Relaxed crystal structures

Rh4Ge3As (Pm), relaxed in r2SCAN:
{"group": "Pm", "cell": {"a": 5.601, "b": 3.443, "c": 6.315, "beta": 89.95}, "sites": [["Rh", "1a", 0, 0, 0], ["Rh", "1a", 0.496, 0, 0.9062], ["Rh", "1b", 0.0004, 0.5, 0.4087], ["Rh", "1b", 0.4976, 0.5, 0.5043], ["Ge", "1a", 0.3103, 0, 0.2759], ["Ge", "1a", 0.8004, 0, 0.6275], ["Ge", "1b", 0.6871, 0.5, 0.1336], ["As", "1b", 0.186, 0.5, 0.7772]]}

Sc4AsS3 (Cmmm), relaxed in r2SCAN:
{"group": "Cmmm", "cell": {"a": 7.466, "b": 10.554, "c": 3.735}, "sites": [["Sc", "4g", 0.2465, 0, 0], ["Sc", "4j", 0, 0.2483, 0.5], ["As", "2c", 0.5, 0, 0.5], ["S", "2d", 0, 0, 0.5], ["S", "4e", 0.25, 0.25, 0]]}

Rh4Zn3As (P4/mmm), relaxed in r2SCAN:
{"group": "P4/mmm", "cell": {"a": 4.233, "c": 5.99}, "sites": [["Rh", "4i", 0, 0.5, 0.2583], ["Zn", "1a", 0, 0, 0], ["Zn", "1b", 0, 0, 0.5], ["Zn", "1c", 0.5, 0.5, 0], ["As", "1d", 0.5, 0.5, 0.5]]}

Rh4Zn3As (Im-3m), relaxed in r2SCAN:
{"group": "Im-3m", "cell": {"a": 5.986}, "sites": [["Rh", "8c", 0.25, 0.25, 0.25], ["Zn", "6b", 0, 0.5, 0.5], ["As", "2a", 0, 0, 0]]}

Rh4Sn3As (Pm), relaxed in r2SCAN:
{"group": "Pm", "cell": {"a": 5.815, "b": 3.752, "c": 6.54, "beta": 90}, "sites": [["Rh", "1a", 0, 0, 0], ["Rh", "1a", 0.4753, 0, 0.9268], ["Rh", "1b", 0.0033, 0.5, 0.4446], ["Rh", "1b", 0.4865, 0.5, 0.5379], ["Sn", "1a", 0.2958, 0, 0.3075], ["Sn", "1a", 0.7875, 0, 0.6406], ["Sn", "1b", 0.6972, 0.5, 0.1455], ["As", "1b", 0.1938, 0.5, 0.807]]}

Rh4Sn3As (R3), relaxed in r2SCAN:
{"group": "R3", "cell": {"a": 7.384, "c": 8.595}, "sites": [["Rh", "3a", 0, 0, 0.143], ["Rh", "9b", 0.3491, 0.4359, 0.3245], ["As", "3a", 0, 0, 0.8528], ["Sn", "9b", 0.9476, 0.2191, 0.4077]]}

Sc4AsTe3 (Pm-3m), relaxed in r2SCAN:
{"group": "Pm-3m", "cell": {"a": 5.785}, "sites": [["Sc", "1b", 0.5, 0.5, 0.5], ["Sc", "3d", 0.5, 0, 0], ["As", "1a", 0, 0, 0], ["Te", "3c", 0, 0.5, 0.5]]}
